Relaxed surfaces of HfGe2 (Cmcm)

Miller indices refer to the conventional cell with roughly a = 3.8 Å, b = 15.0 Å, c = 3.8 Å. A slab's termination, or an adsorbate's site, needn't be the most stable one. Unless it was free, the lattice is the bulk crystal's, which may come from another functional.

A (021) slab (20 Ge and 10 Hf atoms), relaxed in r2SCAN:
30
Lattice="3.7878 0 0 1.8939 8.4045 0 0 0 30.8838" pbc="T T F"
Ge 3.787 5.914 7.554
Ge 3.788 2.051 7.762
Hf 1.894 7.715 8.694
Hf 1.895 4.167 8.854
Ge 1.895 1.333 9.374
Ge 3.788 6.159 10.007
Ge 3.789 3.718 10.77
Ge 3.788 0.449 11.234
Hf 1.894 6.071 11.991
Hf 1.895 2.364 12.233
Ge 3.788 8.022 12.897
Ge 3.788 4.546 13.283
Ge 3.788 2.167 14.212
Ge 1.894 7.181 14.616
Hf 1.894 4.414 15.307
Hf 1.894 0.704 15.577
Ge 3.788 6.342 16.268
Ge 3.787 2.951 16.672
Ge 3.788 0.572 17.601
Ge 1.894 5.5 17.987
Hf 1.893 2.754 18.651
Hf 3.788 7.451 18.893
Ge 3.788 4.669 19.65
Ge 3.787 1.4 20.113
Ge 1.894 7.364 20.876
Ge 1.893 3.785 21.51
Hf 1.893 0.951 22.03
Hf 3.788 5.808 22.19
Ge 3.787 3.067 23.122
Ge 1.895 7.608 23.33

A (130) slab (20 Ge and 10 Hf atoms), relaxed in r2SCAN:
30
Lattice="3.7466 0 0 0 9.4276 0 0 0 28.6045" pbc="T T F"
Ge 0.937 0.634 7.373
Ge 0.937 6.313 7.491
Hf 0.937 3.359 7.982
Ge 2.81 5.188 8.729
Hf 2.81 8.161 8.782
Ge 2.81 1.533 8.928
Ge 0.937 2.732 10.587
Ge 0.937 8.782 10.645
Hf 0.937 5.606 10.749
Ge 2.81 7.356 11.75
Hf 2.81 0.997 11.856
Ge 2.81 3.862 12.043
Ge 0.937 4.996 13.56
Hf 0.937 7.848 13.733
Ge 0.937 1.559 13.779
Ge 2.81 0.13 14.825
Hf 2.81 3.27 14.872
Ge 2.81 6.121 15.044
Ge 0.937 7.255 16.562
Hf 0.937 0.692 16.748
Ge 0.937 3.762 16.854
Hf 2.81 5.511 17.856
Ge 2.81 2.336 17.959
Ge 2.81 8.385 18.017
Ge 0.937 0.157 19.677
Hf 0.937 2.957 19.822
Ge 0.937 5.93 19.875
Hf 2.81 7.758 20.623
Ge 2.81 4.804 21.113
Ge 2.81 1.055 21.231

A (010) slab (8 Ge and 4 Hf atoms), relaxed in r2SCAN:
12
Lattice="3.7466 0 0 0 3.7878 0 0 0 28.2694" pbc="T T F"
Ge 0.937 0 7.6
Hf 2.81 1.894 8.236
Ge 2.81 0 10.384
Ge 0.937 1.894 10.392
Hf 0.937 0 12.556
Ge 2.81 1.894 13.234
Ge 0.937 1.894 15.036
Hf 2.81 0 15.714
Ge 0.937 0 17.886
Ge 2.81 1.894 17.877
Hf 0.937 1.894 20.034
Ge 2.81 0 20.67

A (261) slab (32 Ge and 16 Hf atoms), relaxed in r2SCAN:
48
Lattice="8.3961 0 0 -2.5632 9.0725 0 0 0 25.5143" pbc="T T F"
Ge -0.634 8.975 7.365
Ge 0.89 3.539 7.657
Ge 2.701 5.24 7.813
Hf 0.202 6.353 7.927
Hf 3.253 2.298 8.206
Ge 1.746 8.674 8.188
Ge 4.253 8.172 8.739
Ge 5.899 2.352 8.789
Hf 5.059 5.414 9.216
Ge -0.842 4.273 9.3
Hf 0.058 1.382 9.437
Ge -1.641 7.741 9.491
Ge 0.901 7.253 10.356
Ge 2.555 1.368 10.544
Hf 1.731 4.487 10.472
Ge 4.262 3.307 10.71
Hf 5.132 0.446 10.866
Ge 3.431 6.813 10.955
Ge 5.933 6.299 11.723
Ge 7.636 0.525 11.886
Hf 6.736 3.524 11.855
Ge 0.888 2.492 12.172
Hf -0.793 8.531 12.277
Ge 0.053 5.79 12.427
Ge 2.585 5.368 13.087
Hf 3.43 2.628 13.237
Ge 1.749 8.666 13.342
Ge 5.96 1.561 13.628
Hf 4.297 7.634 13.659
Ge 5.101 4.86 13.792
Hf 0.069 1.64 14.648
Ge -0.794 4.345 14.56
Ge -1.625 7.851 14.804
Ge 2.645 0.718 14.97
Hf 0.906 6.671 15.042
Ge 1.736 3.905 15.158
Ge 4.279 3.417 16.023
Hf 5.142 0.704 16.077
Ge 3.479 6.885 16.214
Hf 5.975 5.744 16.298
Ge 5.135 8.806 16.726
Ge 6.78 2.986 16.775
Ge 0.891 2.484 17.326
Hf -0.615 8.86 17.308
Hf 2.435 4.806 17.587
Ge -0.064 5.918 17.701
Ge 1.748 7.619 17.858
Ge 3.271 2.183 18.15

A (111) slab (40 Ge and 20 Hf atoms), relaxed in r2SCAN:
60
Lattice="7.7579 0 0 1.8494 10.4936 0 0 0 28.1152" pbc="T T F"
Ge 3.591 1.256 7.686
Ge 4.192 3.964 7.667
Ge 1.248 5.778 8.144
Ge 0.232 0.52 8.248
Hf 1.535 3.011 8.595
Hf 2.281 8.318 8.66
Ge 6.25 2.255 8.764
Ge 7.34 7.471 8.994
Hf 6.279 4.934 9.262
Hf 7.173 10.226 9.278
Ge 4.102 6.637 9.928
Ge 4.574 9.271 9.965
Ge 3.617 4.028 10.142
Ge 3.156 1.393 10.191
Ge 7.98 3.197 10.924
Ge 8.937 8.454 11.01
Hf 0.587 0.481 11.091
Hf 1.491 5.728 11.052
Hf 5.305 2.384 11.804
Hf 6.199 7.633 11.757
Ge 6.438 4.902 11.947
Ge 7.335 10.156 11.951
Ge 3.646 6.714 12.642
Ge 4.096 9.334 12.698
Ge 2.694 1.467 12.814
Ge 3.176 4.088 12.764
Ge 7.241 0.669 13.611
Ge 8.182 5.92 13.583
Hf 0.62 3.185 13.692
Hf 1.558 8.425 13.706
Hf 5.289 5.048 14.423
Hf 6.2 10.302 14.41
Ge 5.485 2.313 14.533
Ge 6.425 7.564 14.505
Ge 3.215 6.766 15.301
Ge 2.733 4.146 15.351
Ge 3.662 9.393 15.417
Ge 2.262 1.519 15.473
Ge 7.229 3.331 16.169
Ge 8.181 8.571 16.164
Hf 8.362 5.849 16.311
Hf 7.467 0.6 16.358
Hf 5.321 7.752 17.024
Hf 4.417 2.505 17.063
Ge 6.579 10.273 17.106
Ge 5.687 5.036 17.191
Ge 2.753 6.84 17.924
Ge 2.291 4.205 17.973
Ge 1.807 1.597 18.188
Ge 3.184 9.456 18.151
Hf 8.342 8.501 18.837
Hf 7.387 3.299 18.853
Ge 6.327 0.762 19.121
Ge 7.416 5.979 19.351
Hf 4.373 5.222 19.521
Hf 5.477 10.409 19.455
Ge 5.677 7.713 19.867
Ge 4.66 2.455 19.971
Ge 1.717 4.269 20.448
Ge 2.317 6.978 20.429

A (151) slab (24 Ge and 12 Hf atoms), relaxed in r2SCAN:
36
Lattice="5.3277 0 0 -1.4048 10.0471 0 0 0 26.7868" pbc="T T F"
Ge 3.383 5.432 7.507
Hf 0.706 5.503 8.171
Ge -0.68 8.018 8.338
Ge 1.979 8.047 8.365
Ge 4.602 1.081 8.992
Hf 1.972 0.448 9.063
Ge 0.804 3.025 9.216
Hf 3.401 3.77 9.924
Ge -0.652 6.309 10.423
Ge 2.042 6.309 10.426
Hf 3.347 8.823 10.896
Ge 0.684 9.192 11.336
Ge 3.421 1.379 11.375
Hf 0.745 1.979 11.897
Ge -0.593 4.479 12.4
Ge 2.07 4.466 12.382
Hf 0.714 6.97 12.919
Ge 3.382 7.494 13.295
Ge -0.631 9.743 13.492
Hf 3.443 0.219 13.868
Ge 2.086 2.724 14.405
Ge 4.749 2.711 14.387
Hf 3.411 5.21 14.89
Ge 0.735 5.811 15.412
Ge 2.067 8.045 15.451
Hf -0.596 8.414 15.891
Ge 2.115 0.881 16.36
Ge 4.808 0.881 16.364
Hf 0.755 3.42 16.863
Ge 3.353 4.165 17.571
Hf 2.184 6.742 17.724
Ge -0.445 6.108 17.794
Ge 0.773 9.189 18.422
Ge 3.431 9.219 18.449
Hf 3.45 1.687 18.615
Ge 0.773 1.758 19.28

A (170) slab (24 Ge and 12 Hf atoms), relaxed in r2SCAN:
36
Lattice="3.7466 0 0 0 15.2432 0 0 0 25.2993" pbc="T T F"
Ge 2.81 9.867 7.592
Ge 2.81 1.141 7.794
Hf 0.937 14.524 7.787
Ge 0.937 5.217 8.015
Ge 0.937 11.622 8.071
Hf 2.81 7.244 8.66
Hf 0.937 2.402 9.324
Ge 2.81 13.312 9.434
Ge 2.81 4.497 9.553
Ge 0.937 8.847 9.67
Hf 2.81 10.69 10.374
Ge 0.937 14.962 10.43
Hf 0.937 5.783 11.222
Ge 2.81 1.432 11.283
Ge 2.81 7.826 11.375
Ge 0.937 12.005 11.893
Ge 0.937 3.067 12.181
Hf 2.81 14.001 12.324
Hf 0.937 9.06 12.975
Ge 2.81 4.75 13.118
Ge 2.81 11.055 13.406
Ge 0.937 15.234 13.925
Ge 0.937 6.385 14.017
Hf 2.81 2.035 14.077
Ge 2.81 8.098 14.87
Hf 0.937 12.37 14.926
Ge 2.81 14.214 15.629
Ge 0.937 3.32 15.747
Ge 0.937 9.748 15.865
Hf 2.81 5.415 15.976
Hf 0.937 0.573 16.639
Ge 2.81 11.438 17.228
Ge 2.81 2.6 17.284
Ge 0.937 6.676 17.505
Hf 2.81 8.536 17.512
Ge 0.937 13.193 17.707

A (111) slab (20 Ge and 10 Hf atoms), relaxed in r2SCAN:
30
Lattice="5.3277 0 0 -1.3465 7.6402 0 0 0 27.3616" pbc="T T F"
Ge 2.078 6.003 7.583
Hf -0.613 5.297 7.81
Ge 3.397 2.849 8.331
Ge 0.708 2.851 8.332
Ge 0.696 7.595 8.945
Hf 4.704 0.485 9.397
Hf 2.088 4.836 10.197
Ge -0.542 5.549 10.373
Ge 0.743 2.46 10.99
Ge 3.419 2.458 10.99
Hf 2.092 0.09 11.931
Ge 3.389 7.001 11.869
Hf -0.588 4.325 12.797
Ge 2.089 4.994 12.911
Ge 0.782 1.967 13.682
Ge 3.432 1.959 13.68
Ge 0.779 6.572 14.45
Hf 3.456 7.241 14.564
Hf 2.123 3.835 15.43
Ge -0.521 4.565 15.493
Ge 0.796 1.468 16.372
Ge 3.472 1.466 16.372
Ge 3.41 6.017 16.989
Hf 0.78 6.73 17.165
Hf -0.489 3.441 17.965
Ge 2.172 3.97 18.417
Ge 0.818 1.076 19.03
Ge 3.506 1.074 19.029
Hf 3.481 6.269 19.552
Ge 0.79 5.562 19.778

A (101) slab (32 Ge and 16 Hf atoms), relaxed in r2SCAN:
48
Lattice="5.3277 0 0 0 15.0464 0 0 0 24.3229" pbc="T T F"
Ge 4.596 8.296 7.404
Ge 1.932 14.274 7.404
Ge 4.64 3.729 7.596
Ge 1.976 3.794 7.596
Hf 1.949 8.983 7.798
Hf 4.613 13.586 7.798
Ge 3.329 1.049 8.445
Ge 0.665 6.474 8.445
Ge 0.637 11.287 8.678
Ge 3.301 11.282 8.678
Hf 0.666 1.544 8.851
Hf 3.33 5.979 8.851
Ge 1.957 3.76 10.185
Ge 4.621 3.763 10.185
Hf 4.601 9.082 10.188
Hf 1.938 13.487 10.188
Ge 1.906 8.301 10.297
Ge 4.57 14.269 10.297
Hf 3.282 1.607 11.424
Hf 0.618 5.916 11.424
Ge 0.632 11.28 11.398
Ge 3.296 11.289 11.398
Ge 0.65 0.949 11.489
Ge 3.313 6.574 11.489
Ge 4.591 8.472 12.834
Ge 1.927 14.097 12.834
Ge 1.944 3.766 12.925
Ge 4.608 3.757 12.925
Hf 1.958 9.13 12.898
Hf 4.622 13.439 12.898
Ge 3.334 0.778 14.026
Ge 0.67 6.746 14.026
Hf 0.639 1.559 14.135
Hf 3.303 5.964 14.135
Ge 0.619 11.286 14.138
Ge 3.283 11.283 14.138
Hf 4.574 9.067 15.472
Hf 1.91 13.503 15.472
Ge 1.939 3.759 15.645
Ge 4.603 3.764 15.645
Ge 1.911 8.572 15.878
Ge 4.575 13.998 15.878
Hf 3.291 1.46 16.525
Hf 0.627 6.063 16.525
Ge 0.601 11.252 16.727
Ge 3.265 11.317 16.727
Ge 0.644 0.773 16.919
Ge 3.308 6.751 16.919

A (171) slab (28 Ge and 14 Hf atoms), relaxed in r2SCAN:
42
Lattice="5.3277 0 0 1.2299 11.9798 0 0 0 27.8357" pbc="T T F"
Ge 3.382 4.213 7.597
Hf 0.711 4.189 8.245
Ge 4.65 6.656 8.84
Ge 1.989 6.669 8.871
Ge 0.747 1.788 9.311
Hf 3.402 2.232 9.802
Hf 5.907 8.956 9.967
Ge 3.223 9.581 10.022
Ge 4.716 11.492 10.534
Ge 2.047 4.626 10.627
Ge 4.686 4.62 10.62
Hf 0.767 0.04 11.355
Hf 3.349 6.999 11.51
Ge 6.013 7.27 11.977
Ge 2.058 2.447 12.275
Ge 4.72 2.454 12.29
Ge 2.014 9.449 12.425
Hf 4.665 9.96 12.97
Hf 0.724 4.829 13.181
Ge 3.389 5.24 13.627
Ge 4.751 0.343 13.911
Ge 2.098 0.357 13.924
Ge 4.69 7.44 14.209
Hf 2.027 7.85 14.655
Hf 3.414 2.72 14.866
Ge 0.737 3.23 15.411
Ge 3.359 10.225 15.546
Ge 6.021 10.232 15.561
Ge 2.066 5.409 15.859
Hf 4.73 5.68 16.326
Hf 0.754 0.659 16.481
Ge 3.393 8.059 17.215
Ge 6.032 8.053 17.209
Ge 3.363 1.187 17.301
Ge 4.856 3.098 17.814
Hf 2.172 3.724 17.869
Hf 4.677 10.447 18.033
Ge 2.004 10.892 18.524
Ge 0.763 6.01 18.965
Ge 3.429 6.024 18.995
Hf 2.04 8.491 19.59
Ge 4.697 8.466 20.238

A (061) slab (20 Ge and 10 Hf atoms), relaxed in r2SCAN:
30
Lattice="3.7878 0 0 1.8939 13.5251 0 0 0 24.3816" pbc="T T F"
Ge 3.786 5.699 7.598
Ge 1.894 10.294 7.681
Ge 1.894 12.735 7.938
Hf 1.893 1.083 8.105
Ge 1.893 3.996 8.183
Hf 3.788 8.364 8.419
Ge 3.787 2.465 9.639
Ge 1.894 6.908 9.606
Hf 3.788 11.679 9.795
Ge 1.893 9.615 10.173
Hf 3.788 5.14 10.459
Ge 1.894 0.889 10.747
Ge 1.894 12.785 11.699
Hf 3.787 8.48 11.832
Ge 1.894 3.958 12.037
Ge 1.894 6.554 12.345
Hf 3.788 2.032 12.55
Ge 3.788 11.252 12.682
Ge 1.894 9.623 13.634
Hf 3.788 5.371 13.923
Ge 1.894 0.897 14.208
Hf 1.894 12.358 14.586
Ge 3.788 8.046 14.742
Ge 1.894 3.604 14.775
Hf 3.788 2.147 15.963
Ge 1.895 6.516 16.199
Hf 1.895 9.429 16.276
Ge 3.788 11.302 16.444
Ge 1.894 0.217 16.701
Ge 3.79 4.813 16.784
